Relaxed structures from a DFT study of interstitial H near the interface of amorphous SiO2 on amorphous InGaZnO4

They can include metastable forms and reference structures, such as a clean host or a free molecule. Learned potentials proposed many of the starting structures, and made any amorphous part.

A periodic cell (Ga20HIn20O150Si35Zn20, charge +1), relaxed in r2SCAN:
246
Lattice="11 0 0 0 11 0 0 0 26.3236" pbc="T T T"
O 6.876 4.55 0.001
Si 9.318 10.092 0.122
O 4.745 10.298 0.079
O 7.625 9.979 0.188
O 6.717 1.899 0.407
O 9.765 0.562 0.462
O 1.554 7.48 0.523
Zn 8.836 2.159 0.611
O 4.636 3.761 0.568
Zn 0.457 5.789 0.588
Ga 6.278 0.165 0.735
O 2.156 2.513 0.729
O 2.091 10.43 0.817
In 5.409 5.806 0.933
O 9.554 6.027 1.009
O 6.655 7.474 1.162
O 10.003 9.046 1.186
In 8.643 7.575 1.917
Ga 0.925 8.735 1.9
Zn 3.007 3.886 1.973
In 1.895 1.013 2.198
O 9.055 3.239 2.191
O 1.071 4.742 2.201
O 6.06 10.795 2.501
O 4.315 5.415 2.685
Zn 4.619 9.389 2.695
O 2.716 8.467 2.835
Ga 10.697 3.625 2.871
O 10.966 7.489 3.093
O 0.735 10.258 3.149
O 6.016 2.856 3.173
O 3.511 10.942 3.33
O 0.469 2.036 3.353
O 3.155 2.55 3.443
Zn 7.871 2.491 3.479
Zn 3.674 7.003 3.744
O 8.17 8.551 3.696
Ga 5.566 4.524 3.791
O 7.028 5.643 3.929
Zn 0.815 5.92 3.896
Zn 7.409 10.294 3.866
In 5.04 1.217 4.004
O 8.564 0.831 4.24
Ga 2.252 9.849 4.155
O 5.143 8.234 4.255
O 10.37 4.541 4.512
In 10.648 0.616 4.661
In 9.975 8.188 4.799
O 2.428 6.148 4.939
Zn 6.838 7.415 4.879
Ga 2.558 2.22 5.163
O 6.173 10.903 5.288
O 1.755 0.571 5.408
In 8.41 4.95 5.388
O 4.778 4.591 5.456
O 7.301 3.159 5.592
O 2.66 9.021 5.713
O 10.587 9.85 5.784
O 4.261 1.899 5.917
O 8.613 6.968 5.885
Zn 5.033 9.323 5.959
O 0.207 7.012 6.113
O 10.114 1.862 6.322
O 1.876 3.562 6.287
Zn 10.875 3.657 6.32
Ga 3.166 4.986 6.281
In 7.921 1.232 6.354
Ga 1.914 7.529 6.507
Ga 5.648 3.508 6.731
O 6.218 7.941 6.931
O 9.458 4.773 7.306
In 1.988 10.493 7.256
O 3.039 6.394 7.444
Ga 10.006 6.636 7.503
O 8.17 10.509 7.496
Ga 4.512 0.97 7.644
O 6.142 1.83 7.618
Zn 10.039 9.831 7.646
O 4.257 10.148 7.57
O 6.598 4.912 7.665
O 4.013 3.901 7.903
Ga 7.524 8.822 7.872
O 2.755 1.254 8.223
O 1.588 8.625 8.186
Zn 10.368 1.663 8.338
Zn 5.66 6.6 8.338
O 9.221 8.128 8.313
Ga 2.4 3.032 8.435
O 8.496 2.215 8.47
O 0.311 10.989 8.508
Ga 7.978 4.027 8.587
O 0.568 3.244 8.755
O 0.365 6.168 8.784
Ga 6.838 1.454 9.408
In 2.296 6.961 9.39
O 4.366 7.624 9.488
Ga 10.786 4.676 9.643
O 6.845 9.076 9.587
O 5.053 0.706 9.698
In 4.768 9.61 9.705
Zn 4.844 4.098 9.814
O 6.629 3.293 9.923
O 8.953 4.87 9.945
Zn 0.936 9.645 9.98
O 3.134 3.037 10.244
O 6.299 6.1 10.416
O 3.491 5.563 10.576
O 2.859 10.108 10.743
In 8.379 9.614 10.848
O 7.695 0.694 10.876
In 3.16 1.12 10.948
O 10.344 10.287 10.963
O 1.391 8 11.092
Ga 7.939 5.846 11.203
O 0.545 4.968 11.317
Ga 4.798 6.729 11.296
O 9.777 2.51 11.431
Zn 2.379 4.276 11.517
O 8.996 7.291 11.653
Ga 10.593 0.907 11.828
In 7.742 2.708 11.765
O 1.291 1.579 11.976
O 4.79 8.489 12.033
In 0.151 6.888 12.333
O 5.734 2.517 12.362
Zn 10.579 3.846 12.597
O 7.622 4.665 12.593
In 2.74 8.907 12.68
O 7.595 9.472 12.789
O 3.613 1.117 13.041
O 4.578 5.731 13.077
O 2.188 6.874 13.395
O 9.954 0.073 13.5
Zn 7.89 0.25 13.539
Si 5.114 1.538 13.531
O 2.463 4.186 13.454
Zn 8.484 7.863 13.505
Ga 5.772 9.196 13.511
O 5.932 0.129 13.644
O 10.239 5.501 13.646
O 10.389 8.361 13.75
O 1.404 10.099 13.764
In 5.956 4.223 13.889
Si 3.129 5.639 13.895
In 1.947 2.092 13.974
O 8.232 2.099 13.982
Si 10.868 9.857 14.036
O 10.879 2.699 14.127
O 6.664 7.756 14.39
O 4.095 9.205 14.497
O 5.086 2.532 14.781
Si 9.48 2.553 14.93
Si 9.759 5.449 15.188
O 8.659 6.645 15.425
O 9.103 4.012 15.536
O 6.361 5.298 15.534
O 3.422 5.66 15.487
Si 7.003 6.73 15.621
O 10.41 9.974 15.782
O 2.091 2.014 15.96
O 0.034 5.708 16.134
Si 4.06 9.683 16.06
O 9.766 1.52 16.159
H 10.761 9.242 16.321
O 5.382 10.593 16.268
O 2.737 10.51 16.475
O 7.892 10.759 16.541
Si 9.445 0.083 16.737
Si 3.592 5.133 17.016
O 6.65 7.423 17.035
Si 2.489 1.002 17.116
O 4.379 3.745 17.06
O 4.213 8.461 17.093
Si 6.471 0.196 17.269
O 6.319 1.799 17.386
O 2.091 4.981 17.635
Si 0.575 5.531 17.637
Si 4.964 2.542 17.932
Si 5.261 7.51 17.876
O 3.81 1.405 17.979
O 4.465 6.117 17.969
O 1.296 0.913 18.207
O 9.977 10.751 18.199
O 0.546 7.038 18.264
O 10.589 4.566 18.491
O 6.423 10.559 18.751
Si 10.972 0.73 19.076
O 10.1 2.078 19.252
O 5.734 8.09 19.321
O 5.349 3.094 19.41
O 2.585 8.101 19.611
Si 1.131 7.396 19.724
Si 10.35 3.589 19.761
Si 5.844 9.608 19.922
O 4.316 9.955 20.348
O 3.129 4.053 20.416
O 0.313 0.057 20.485
O 0.145 8.429 20.484
O 1.287 6.027 20.551
O 0.67 3.507 20.676
Si 4.707 3.857 20.667
O 9.117 4.102 20.694
O 5.297 5.355 20.875
Si 3.319 8.807 20.884
Si 1.775 4.588 21.088
O 6.711 9.773 21.265
Si 0.606 9.73 21.353
O 4.045 7.635 21.746
O 2.168 9.551 21.74
O 4.944 3.001 22.017
Si 5.027 6.395 22.086
Si 8.816 3.962 22.282
O 6.481 6.973 22.44
O 7.525 3.035 22.524
O 1.93 4.736 22.68
O 10.81 9.836 22.727
Si 6.736 10.365 22.796
O 6.057 0.832 22.874
O 8.901 8.043 22.862
Si 6.094 2.431 22.996
O 10.152 3.415 23.008
O 8.54 5.411 23.015
O 8.317 10.608 23.112
Si 7.858 6.881 23.238
O 4.386 5.549 23.34
Si 9.422 9.483 23.43
Si 2.928 5.054 23.898
O 6.071 9.368 23.855
O 5.767 2.894 24.517
Si 10.563 3.43 24.583
O 2.371 6.339 24.73
O 0.732 2.341 24.824
O 2.963 3.685 24.779
O 7.584 6.919 24.846
O 9.698 9.436 25.011
O 2.987 0.916 25.135
O 2.833 9.081 25.083
O 10.902 4.921 25.178
O 9.127 3.164 25.331
Si 2.241 2.363 25.433
In 8.708 5.262 25.653
Si 2.756 7.57 25.715
In 6.19 8.455 25.654
Si 3.147 10.47 25.906
Si 5.941 3.216 26.093
O 4.311 7.282 26.197

A periodic cell (Ga20HIn20O150Si35Zn20, charge +1), relaxed in r2SCAN:
246
Lattice="11 0 0 0 11 0 0 0 26.3236" pbc="T T T"
O 6.889 4.546 0.025
Si 9.329 10.089 0.118
O 4.741 10.286 0.098
O 7.635 9.977 0.182
O 6.722 1.894 0.413
O 9.777 0.558 0.469
O 1.557 7.474 0.524
Zn 8.839 2.15 0.609
O 4.643 3.761 0.576
Zn 0.466 5.785 0.581
Ga 6.283 0.157 0.731
O 2.156 2.505 0.726
O 2.08 10.42 0.811
In 5.418 5.804 0.947
O 9.565 6.019 1.016
O 6.667 7.47 1.168
O 10.01 9.04 1.181
In 8.657 7.571 1.922
Ga 0.92 8.738 1.892
Zn 3.007 3.884 1.964
In 1.88 1.01 2.19
O 9.052 3.238 2.185
O 1.073 4.741 2.198
O 6.057 10.798 2.497
O 4.303 5.418 2.686
Zn 4.605 9.394 2.671
O 2.699 8.468 2.832
Ga 10.692 3.63 2.865
O 10.956 7.493 3.095
O 0.724 10.264 3.14
O 6.008 2.863 3.171
O 3.501 10.941 3.314
O 0.466 2.045 3.353
O 3.149 2.55 3.43
Zn 7.861 2.496 3.469
Zn 3.661 7.007 3.738
O 8.168 8.559 3.691
Ga 5.554 4.527 3.792
O 7.016 5.648 3.914
Zn 0.813 5.924 3.883
Zn 7.397 10.297 3.866
In 5.025 1.221 3.988
Ga 2.241 9.854 4.148
O 8.553 0.837 4.235
O 5.13 8.242 4.233
O 10.358 4.554 4.5
In 10.638 0.618 4.652
In 9.968 8.19 4.804
O 2.414 6.16 4.943
Zn 6.824 7.422 4.857
Ga 2.538 2.23 5.146
O 6.153 10.91 5.279
O 1.75 0.574 5.388
In 8.401 4.965 5.374
O 4.762 4.608 5.454
O 7.29 3.175 5.588
O 2.647 9.023 5.707
O 10.602 9.851 5.779
O 4.244 1.915 5.896
O 8.592 6.982 5.879
Zn 5.011 9.329 5.936
O 0.194 7.017 6.13
In 7.913 1.245 6.344
O 10.109 1.871 6.308
O 1.857 3.571 6.271
Zn 10.861 3.666 6.304
Ga 3.147 4.989 6.282
Ga 1.906 7.533 6.507
Ga 5.633 3.522 6.721
O 6.186 7.936 6.905
In 1.96 10.499 7.237
O 9.447 4.784 7.293
O 3.024 6.396 7.45
Ga 10 6.638 7.518
O 4.239 10.157 7.549
O 8.164 10.499 7.452
Ga 4.481 0.981 7.608
O 6.113 1.837 7.595
Zn 10.029 9.833 7.636
O 6.582 4.925 7.657
Ga 7.505 8.816 7.824
O 3.992 3.905 7.903
O 2.731 1.262 8.191
O 1.587 8.631 8.193
Zn 10.353 1.671 8.328
Zn 5.641 6.609 8.329
O 9.199 8.134 8.304
O 8.473 2.222 8.432
Ga 2.385 3.03 8.446
O 0.297 10.997 8.485
Ga 7.97 4.032 8.558
O 0.556 3.247 8.764
O 0.349 6.169 8.812
Ga 6.783 1.492 9.374
In 2.285 6.962 9.398
O 4.354 7.628 9.495
O 6.81 9.092 9.533
O 5.015 0.723 9.684
Ga 10.782 4.67 9.667
In 4.733 9.625 9.667
Zn 4.822 4.109 9.811
O 6.609 3.314 9.911
O 8.947 4.831 9.935
Zn 0.94 9.64 9.974
O 3.115 3.034 10.254
O 6.292 6.114 10.416
O 3.482 5.563 10.595
In 8.353 9.71 10.735
O 7.666 0.728 10.801
O 2.852 10.113 10.75
O 10.327 10.296 10.893
In 3.177 1.122 10.982
O 1.4 7.992 11.107
Ga 7.935 5.821 11.175
Ga 4.79 6.744 11.292
O 9.788 2.469 11.445
O 0.517 4.953 11.36
Zn 2.365 4.272 11.534
O 9.035 7.236 11.584
In 7.75 2.678 11.749
Ga 10.612 0.861 11.854
O 1.302 1.563 12.011
O 4.767 8.481 12.066
O 5.741 2.487 12.348
In 0.151 6.884 12.348
Zn 10.541 3.819 12.617
O 7.632 4.638 12.564
In 2.712 8.91 12.716
O 7.528 9.514 12.66
O 3.637 1.094 13.078
O 4.6 5.738 13.097
Zn 8.495 7.971 13.303
O 9.942 0.02 13.448
O 2.189 6.851 13.422
O 2.485 4.173 13.469
Ga 5.775 9.231 13.496
Zn 7.937 0.224 13.604
Si 5.139 1.539 13.551
O 5.973 0.142 13.708
O 10.164 5.51 13.694
O 10.35 8.323 13.735
O 1.358 10.055 13.793
In 5.977 4.224 13.852
Si 3.146 5.625 13.911
In 1.942 2.066 13.997
O 8.242 2.105 13.997
O 10.877 2.719 14.17
Si 10.821 9.821 14.171
O 6.864 7.83 14.417
O 4.145 9.188 14.531
O 5.122 2.565 14.777
Si 9.482 2.503 14.98
Si 9.871 5.334 15.25
O 6.557 5.323 15.45
O 3.478 5.639 15.501
O 9.116 3.978 15.614
Si 7.009 6.793 15.652
O 10.322 9.914 15.735
O 8.792 6.632 15.777
O 2.142 2.092 15.976
O 0.152 5.628 16.148
H 9.284 7.387 16.149
Si 4.078 9.713 16.085
O 9.759 1.477 16.19
O 5.413 10.587 16.313
O 2.772 10.579 16.446
O 7.918 10.714 16.567
Si 9.519 10.958 16.683
Si 3.649 5.108 17.029
O 6.61 7.471 17.038
Si 2.507 1.05 17.123
O 4.507 3.767 17.065
O 4.176 8.493 17.136
Si 6.53 0.181 17.295
O 6.365 1.786 17.409
O 2.166 4.909 17.669
Si 0.656 5.463 17.68
Si 5.224 7.547 17.912
O 3.827 1.446 17.993
Si 5.021 2.537 17.953
O 4.483 6.128 17.978
O 1.305 0.962 18.197
O 10 10.723 18.196
O 0.591 6.972 18.277
O 10.637 4.509 18.496
O 6.438 10.564 18.788
Si 10.978 0.703 19.05
O 10.101 2.043 19.289
O 5.738 8.098 19.346
O 5.389 3.089 19.436
O 2.608 8.078 19.632
Si 1.154 7.37 19.736
Si 10.372 3.547 19.78
Si 5.85 9.62 19.952
O 3.149 4.035 20.424
O 4.319 9.953 20.377
O 0.365 0.031 20.454
O 0.158 8.399 20.485
O 1.31 6.003 20.57
O 0.691 3.482 20.698
Si 4.725 3.848 20.683
O 9.14 4.099 20.695
O 5.306 5.351 20.89
Si 3.328 8.795 20.908
Si 1.795 4.564 21.103
Si 0.614 9.715 21.34
O 6.714 9.77 21.296
O 4.059 7.628 21.772
O 2.167 9.521 21.762
O 4.952 2.998 22.037
Si 5.041 6.388 22.104
Si 8.829 3.958 22.282
O 7.536 3.032 22.523
O 6.494 6.97 22.453
O 1.953 4.715 22.694
O 10.8 9.845 22.703
Si 6.737 10.364 22.823
O 6.062 0.832 22.902
O 8.91 8.042 22.87
Si 6.108 2.432 23.01
O 10.161 3.407 23.01
O 8.553 5.405 23.016
O 8.315 10.605 23.144
Si 7.873 6.875 23.245
O 4.406 5.54 23.36
Si 9.431 9.483 23.432
Si 2.948 5.04 23.911
O 6.062 9.366 23.876
O 5.787 2.906 24.528
Si 10.571 3.421 24.583
O 2.384 6.322 24.743
O 0.74 2.333 24.82
O 2.982 3.669 24.788
O 7.6 6.91 24.854
O 9.725 9.438 25.01
O 2.994 0.904 25.137
O 2.841 9.068 25.084
O 10.909 4.912 25.18
O 9.134 3.155 25.332
Si 2.248 2.35 25.431
In 8.716 5.252 25.662
Si 2.764 7.56 25.721
In 6.2 8.442 25.663
Si 3.147 10.457 25.908
Si 5.95 3.216 26.106
O 4.318 7.277 26.21

A periodic cell (Ga20HIn20O150Si35Zn20, net moment 1 μB), relaxed in r2SCAN:
246
Lattice="11 0 0 0 11 0 0 0 26.3236" pbc="T T T"
O 4.767 10.305 0.045
Si 9.329 10.093 0.1
O 7.637 9.979 0.166
O 9.773 0.564 0.44
O 6.733 1.902 0.397
O 1.56 7.487 0.507
Zn 8.85 2.163 0.61
O 4.654 3.76 0.56
Zn 0.461 5.793 0.581
Ga 6.293 0.166 0.722
O 2.175 2.52 0.719
O 2.117 10.445 0.801
In 5.417 5.807 0.92
O 9.555 6.036 0.983
O 6.657 7.479 1.143
O 10.012 9.046 1.165
In 8.646 7.581 1.899
Ga 0.932 8.728 1.896
Zn 3.009 3.893 1.972
In 1.908 1.017 2.189
O 9.05 3.249 2.184
O 1.071 4.745 2.189
O 6.07 10.79 2.484
O 4.317 5.415 2.67
Zn 4.634 9.385 2.699
O 2.725 8.466 2.822
Ga 10.697 3.626 2.861
O 10.968 7.486 3.078
O 0.747 10.256 3.128
O 6.012 2.853 3.155
O 0.455 2.025 3.313
O 3.525 10.94 3.316
O 3.149 2.548 3.434
Zn 7.87 2.499 3.48
Zn 3.677 7.002 3.739
O 8.174 8.557 3.672
Ga 5.569 4.521 3.779
O 7.031 5.639 3.906
Zn 0.812 5.919 3.902
Zn 7.418 10.298 3.862
In 5.048 1.214 4
Ga 2.259 9.854 4.144
O 8.568 0.836 4.23
O 5.15 8.226 4.251
O 10.374 4.54 4.499
In 10.654 0.621 4.65
In 9.973 8.189 4.785
O 2.433 6.145 4.926
Zn 6.845 7.412 4.872
Ga 2.572 2.223 5.165
O 6.172 10.894 5.273
O 1.766 0.571 5.382
O 4.782 4.594 5.442
In 8.412 4.949 5.377
O 7.303 3.158 5.566
O 2.666 9.018 5.696
O 10.591 9.851 5.76
O 4.274 1.902 5.907
O 8.608 6.968 5.85
Zn 5.043 9.319 5.963
O 0.208 7.008 6.092
O 10.124 1.872 6.302
O 1.881 3.572 6.266
Zn 10.885 3.666 6.327
Ga 3.172 4.992 6.278
In 7.939 1.246 6.354
Ga 1.909 7.536 6.505
Ga 5.649 3.514 6.726
O 6.227 7.944 6.932
In 2.009 10.496 7.242
O 9.463 4.779 7.282
O 3.036 6.401 7.435
Ga 10.017 6.631 7.496
O 8.181 10.507 7.465
O 6.151 1.835 7.603
O 6.61 4.918 7.645
Zn 10.052 9.833 7.636
O 4.258 10.151 7.562
Ga 4.522 0.972 7.654
O 4.019 3.915 7.892
Ga 7.529 8.832 7.878
O 2.759 1.274 8.189
O 1.583 8.626 8.164
Zn 10.377 1.668 8.334
O 9.229 8.127 8.278
O 8.506 2.226 8.443
Ga 2.409 3.045 8.438
Zn 5.672 6.609 8.353
O 0.333 0.004 8.453
Ga 7.976 4.033 8.591
O 0.572 3.259 8.735
O 0.374 6.161 8.766
Ga 6.839 1.468 9.399
In 2.295 6.97 9.39
O 4.363 7.632 9.479
Ga 10.785 4.681 9.649
O 6.852 9.085 9.589
O 5.048 0.716 9.675
In 4.771 9.613 9.729
Zn 4.854 4.114 9.831
O 6.638 3.301 9.913
O 8.951 4.911 9.916
Zn 0.938 9.655 9.968
O 3.143 3.046 10.235
O 6.278 6.093 10.414
O 3.481 5.567 10.57
O 2.853 10.124 10.722
O 7.686 0.697 10.844
O 10.321 10.333 10.833
In 8.374 9.623 10.887
In 3.155 1.132 10.952
O 1.392 8.011 11.076
Ga 7.928 5.85 11.204
O 0.541 4.979 11.313
Ga 4.779 6.736 11.307
O 9.775 2.53 11.397
Zn 2.37 4.273 11.519
O 8.966 7.305 11.645
Ga 10.579 0.905 11.795
In 7.744 2.668 11.796
O 1.279 1.605 11.938
O 4.765 8.505 12.026
O 5.715 2.513 12.335
In 0.145 6.914 12.333
Zn 10.575 3.844 12.599
O 7.615 4.651 12.574
In 2.7 8.941 12.711
O 7.58 9.477 12.81
O 3.608 1.113 13.036
O 4.573 5.726 13.065
O 9.928 0.068 13.38
O 2.457 4.174 13.448
O 2.191 6.873 13.378
Si 5.111 1.54 13.52
Zn 8.514 7.898 13.536
Ga 5.76 9.202 13.511
O 5.934 0.137 13.639
O 10.239 5.509 13.63
Zn 7.913 0.215 13.679
O 10.409 8.402 13.671
O 1.371 10.177 13.738
In 5.961 4.225 13.882
Si 3.119 5.63 13.883
In 1.901 2.03 13.965
O 8.216 2.108 13.987
O 10.858 2.692 14.127
Si 10.835 9.9 14.117
O 6.643 7.758 14.384
O 4.08 9.22 14.493
O 5.1 2.536 14.767
Si 9.463 2.554 14.954
Si 9.758 5.46 15.174
O 8.654 6.656 15.394
O 9.084 4.034 15.514
O 6.358 5.303 15.524
O 3.422 5.652 15.473
Si 7 6.736 15.608
O 10.362 10.039 15.679
O 2.115 2.03 15.944
O 0.035 5.689 16.121
Si 4.053 9.697 16.06
O 9.713 1.556 16.198
O 5.379 10.599 16.26
O 2.741 10.526 16.482
O 7.895 10.764 16.463
Si 9.499 0.014 16.633
Si 3.592 5.122 17
O 6.65 7.413 17.031
Si 2.473 1.014 17.113
O 4.399 3.747 17.051
O 4.215 8.465 17.08
Si 6.509 0.189 17.229
O 6.317 1.79 17.378
O 2.094 4.953 17.618
Si 0.578 5.514 17.62
Si 4.966 2.531 17.921
Si 5.257 7.508 17.859
O 3.791 1.421 17.986
O 4.452 6.118 17.956
O 1.267 0.952 18.189
O 9.932 10.765 18.161
O 0.561 7.002 18.27
O 10.592 4.549 18.479
O 6.455 10.542 18.716
Si 10.926 0.716 19.025
O 10.076 2.072 19.276
O 5.729 8.083 19.31
O 5.359 3.09 19.4
O 2.597 8.107 19.594
Si 1.149 7.386 19.711
Si 10.347 3.58 19.751
H 8.512 6.975 19.93
Si 5.861 9.609 19.887
O 4.335 9.968 20.321
O 0.293 0.04 20.437
O 3.13 4.025 20.415
O 0.161 8.406 20.486
Si 4.712 3.854 20.65
O 1.334 6.034 20.566
O 0.664 3.516 20.675
O 9.122 4.117 20.692
O 5.281 5.363 20.852
Si 3.33 8.825 20.855
Si 1.782 4.58 21.081
O 6.722 9.772 21.239
Si 0.61 9.734 21.315
O 4.055 7.659 21.735
O 2.178 9.578 21.705
O 4.965 3.014 22.009
Si 5.027 6.408 22.06
Si 8.83 3.967 22.276
O 6.49 6.966 22.415
O 7.543 3.034 22.528
O 1.938 4.715 22.678
O 10.823 9.839 22.701
O 8.912 8.044 22.847
Si 6.747 10.363 22.767
O 6.069 0.831 22.854
Si 6.108 2.43 22.983
O 10.164 3.421 23.005
O 8.548 5.41 23.025
O 8.326 10.608 23.09
Si 7.862 6.887 23.219
O 4.39 5.565 23.321
Si 9.437 9.487 23.404
O 6.083 9.365 23.828
Si 2.937 5.063 23.884
O 5.777 2.883 24.508
Si 10.58 3.437 24.576
O 2.375 6.352 24.709
O 0.753 2.352 24.815
O 2.983 3.702 24.779
O 7.584 6.93 24.828
O 9.713 9.443 24.987
O 3.007 0.93 25.118
O 2.845 9.09 25.069
O 10.917 4.93 25.167
O 9.148 3.168 25.331
Si 2.262 2.376 25.424
In 8.716 5.269 25.623
In 6.192 8.462 25.634
Si 2.762 7.578 25.699
Si 3.166 10.481 25.887
Si 5.955 3.217 26.08
O 4.316 7.284 26.181
O 6.887 4.555 26.3

A periodic cell (Ga20HIn20O150Si35Zn20, net moment 1 μB), relaxed in r2SCAN:
246
Lattice="11 0 0 0 11 0 0 0 26.3236" pbc="T T T"
O 4.767 10.319 0.033
Si 9.319 10.086 0.122
O 7.628 9.991 0.177
O 9.778 0.558 0.442
O 6.732 1.909 0.4
O 1.546 7.494 0.51
Zn 8.851 2.156 0.607
O 4.644 3.759 0.561
Zn 0.461 5.791 0.585
Ga 6.284 0.176 0.732
O 2.157 2.525 0.716
O 2.121 10.457 0.802
In 5.407 5.814 0.932
O 9.559 6.03 0.999
O 6.655 7.48 1.156
O 9.992 9.041 1.192
In 8.639 7.56 1.936
Ga 0.907 8.717 1.915
Zn 3.004 3.893 1.971
In 1.899 1.017 2.191
O 9.052 3.247 2.178
O 1.069 4.745 2.195
O 6.056 10.794 2.491
O 4.304 5.413 2.678
Zn 4.62 9.381 2.702
O 2.698 8.461 2.832
Ga 10.695 3.624 2.865
O 10.948 7.478 3.099
O 0.731 10.257 3.132
O 6.012 2.861 3.163
O 0.46 2.03 3.335
O 3.513 10.935 3.326
O 3.148 2.545 3.429
Zn 7.867 2.494 3.469
Zn 3.665 7 3.74
O 8.162 8.547 3.708
Ga 5.567 4.529 3.785
O 7.03 5.647 3.917
Zn 0.807 5.912 3.901
Zn 7.405 10.291 3.862
In 5.038 1.219 3.997
Ga 2.245 9.851 4.149
O 8.558 0.832 4.223
O 5.134 8.228 4.254
O 10.371 4.534 4.51
In 10.638 0.611 4.65
In 9.965 8.18 4.817
O 2.42 6.148 4.94
Zn 6.832 7.41 4.888
Ga 2.549 2.219 5.152
O 6.17 10.905 5.284
O 1.746 0.569 5.389
In 8.412 4.944 5.383
O 4.776 4.596 5.45
O 7.29 3.16 5.595
O 2.647 9.018 5.708
O 10.598 9.846 5.787
O 4.251 1.898 5.906
O 8.605 6.958 5.899
Zn 5.033 9.323 5.955
O 0.201 7.001 6.132
In 7.905 1.224 6.346
O 10.096 1.854 6.313
O 1.868 3.559 6.279
Zn 10.865 3.646 6.324
Ga 3.161 4.981 6.276
Ga 1.911 7.524 6.505
Ga 5.645 3.511 6.726
O 6.209 7.94 6.931
In 1.968 10.488 7.24
O 9.452 4.766 7.324
O 3.043 6.391 7.442
Ga 9.998 6.628 7.521
O 8.156 10.501 7.495
Ga 4.496 0.966 7.629
O 6.124 1.831 7.616
Zn 10.021 9.825 7.644
O 4.248 10.143 7.563
O 6.582 4.91 7.685
O 4.003 3.897 7.897
Ga 7.514 8.813 7.885
O 2.741 1.246 8.208
O 1.597 8.616 8.197
Zn 10.344 1.646 8.329
Zn 5.641 6.593 8.322
O 9.212 8.122 8.328
Ga 2.389 3.023 8.421
O 8.478 2.214 8.473
O 0.303 10.983 8.493
Ga 7.969 4.028 8.6
O 0.554 3.222 8.736
O 0.355 6.164 8.823
Ga 6.809 1.471 9.402
In 2.304 6.944 9.389
O 4.371 7.608 9.497
Ga 10.781 4.642 9.635
O 6.826 9.078 9.598
O 5.028 0.708 9.697
In 4.746 9.607 9.688
Zn 4.832 4.091 9.801
O 6.62 3.301 9.947
O 8.955 4.854 9.967
Zn 0.925 9.621 9.953
O 3.123 3.023 10.234
O 6.332 6.129 10.471
O 3.499 5.55 10.594
O 2.836 10.093 10.746
O 7.652 0.706 10.869
In 3.149 1.107 10.941
In 8.337 9.683 10.853
O 10.328 10.265 10.914
O 1.383 7.988 11.112
Ga 7.954 5.804 11.243
O 0.548 4.888 11.318
Ga 4.803 6.729 11.305
O 9.768 2.466 11.453
Zn 2.401 4.244 11.53
O 9.061 7.219 11.747
Ga 10.599 0.859 11.815
In 7.738 2.666 11.803
O 1.282 1.573 11.993
O 4.762 8.484 12.051
In 0.17 6.792 12.264
O 5.723 2.505 12.38
Zn 10.604 3.768 12.623
O 7.632 4.628 12.639
In 2.706 8.921 12.692
O 7.603 9.437 12.822
O 3.61 1.083 13.041
O 4.556 5.719 13.098
O 2.149 6.859 13.423
O 9.93 10.995 13.43
Si 5.105 1.513 13.54
O 2.449 4.166 13.473
Zn 8.41 7.798 13.493
Ga 5.741 9.189 13.518
O 5.938 0.111 13.648
Zn 7.902 0.189 13.693
O 10.294 5.465 13.67
O 1.396 10.136 13.805
In 5.927 4.199 13.892
Si 3.107 5.625 13.909
In 1.945 2.048 13.994
O 8.228 2.061 14.034
O 10.464 8.341 13.968
O 10.865 2.651 14.181
Si 10.886 9.988 14.251
O 6.597 7.734 14.409
O 4.069 9.213 14.51
O 5.061 2.503 14.792
H 10.677 7.864 14.79
Si 9.465 2.521 14.997
Si 9.741 5.414 15.185
O 8.633 6.63 15.341
O 6.354 5.262 15.544
O 3.409 5.655 15.5
O 9.085 4.003 15.56
Si 6.971 6.703 15.62
O 10.422 10.073 15.803
O 2.089 1.995 15.98
Si 4.059 9.683 16.076
O 10.981 5.771 16.151
O 9.713 1.56 16.27
O 5.385 10.589 16.271
O 2.744 10.5 16.517
O 7.902 10.754 16.507
Si 9.49 0.034 16.733
Si 3.574 5.124 17.026
Si 2.467 0.987 17.148
O 4.359 3.736 17.073
O 6.661 7.372 17.053
O 4.236 8.446 17.088
Si 6.5 0.188 17.252
O 6.304 1.789 17.387
O 2.062 4.978 17.622
Si 0.555 5.555 17.646
Si 4.952 2.527 17.939
Si 5.266 7.492 17.885
O 3.786 1.405 18.012
O 4.447 6.108 17.982
O 1.262 0.909 18.226
O 0.557 7.047 18.283
O 9.903 10.776 18.259
O 10.567 4.586 18.489
O 6.449 10.545 18.735
Si 10.929 0.731 19.091
O 10.091 2.1 19.29
O 5.743 8.082 19.324
O 5.354 3.095 19.409
O 2.603 8.135 19.605
Si 1.152 7.423 19.727
Si 10.341 3.613 19.767
Si 5.872 9.607 19.911
O 4.35 9.969 20.347
O 3.131 4.05 20.412
O 0.299 0.08 20.511
O 0.167 8.445 20.5
O 1.334 6.06 20.562
O 0.666 3.552 20.675
Si 4.709 3.858 20.664
O 9.112 4.14 20.698
O 5.291 5.361 20.87
Si 3.338 8.833 20.88
Si 1.788 4.61 21.086
O 6.744 9.771 21.251
Si 0.62 9.753 21.362
O 4.055 7.652 21.742
O 2.191 9.587 21.732
O 4.949 3.005 22.014
Si 5.033 6.407 22.078
Si 8.818 3.978 22.285
O 6.494 6.974 22.422
O 7.528 3.047 22.52
O 1.943 4.744 22.678
O 10.839 9.828 22.748
Si 6.763 10.366 22.781
O 6.079 0.832 22.852
O 8.913 8.047 22.853
Si 6.101 2.431 22.99
O 10.154 3.424 23.001
O 8.542 5.419 23.03
O 8.343 10.613 23.102
Si 7.861 6.894 23.237
O 4.394 5.565 23.335
Si 9.44 9.481 23.432
O 6.099 9.364 23.836
Si 2.935 5.075 23.897
O 5.769 2.883 24.511
Si 10.572 3.441 24.576
O 2.374 6.365 24.714
O 0.745 2.355 24.804
O 2.972 3.708 24.779
O 7.584 6.936 24.842
O 9.698 9.422 25.014
O 3.001 0.939 25.11
O 2.838 9.099 25.07
O 10.912 4.932 25.165
O 9.14 3.169 25.328
Si 2.251 2.38 25.424
In 8.71 5.271 25.646
Si 2.754 7.591 25.71
In 6.189 8.471 25.654
Si 3.163 10.492 25.886
Si 5.947 3.221 26.085
O 4.307 7.296 26.193
O 6.873 4.562 26.297
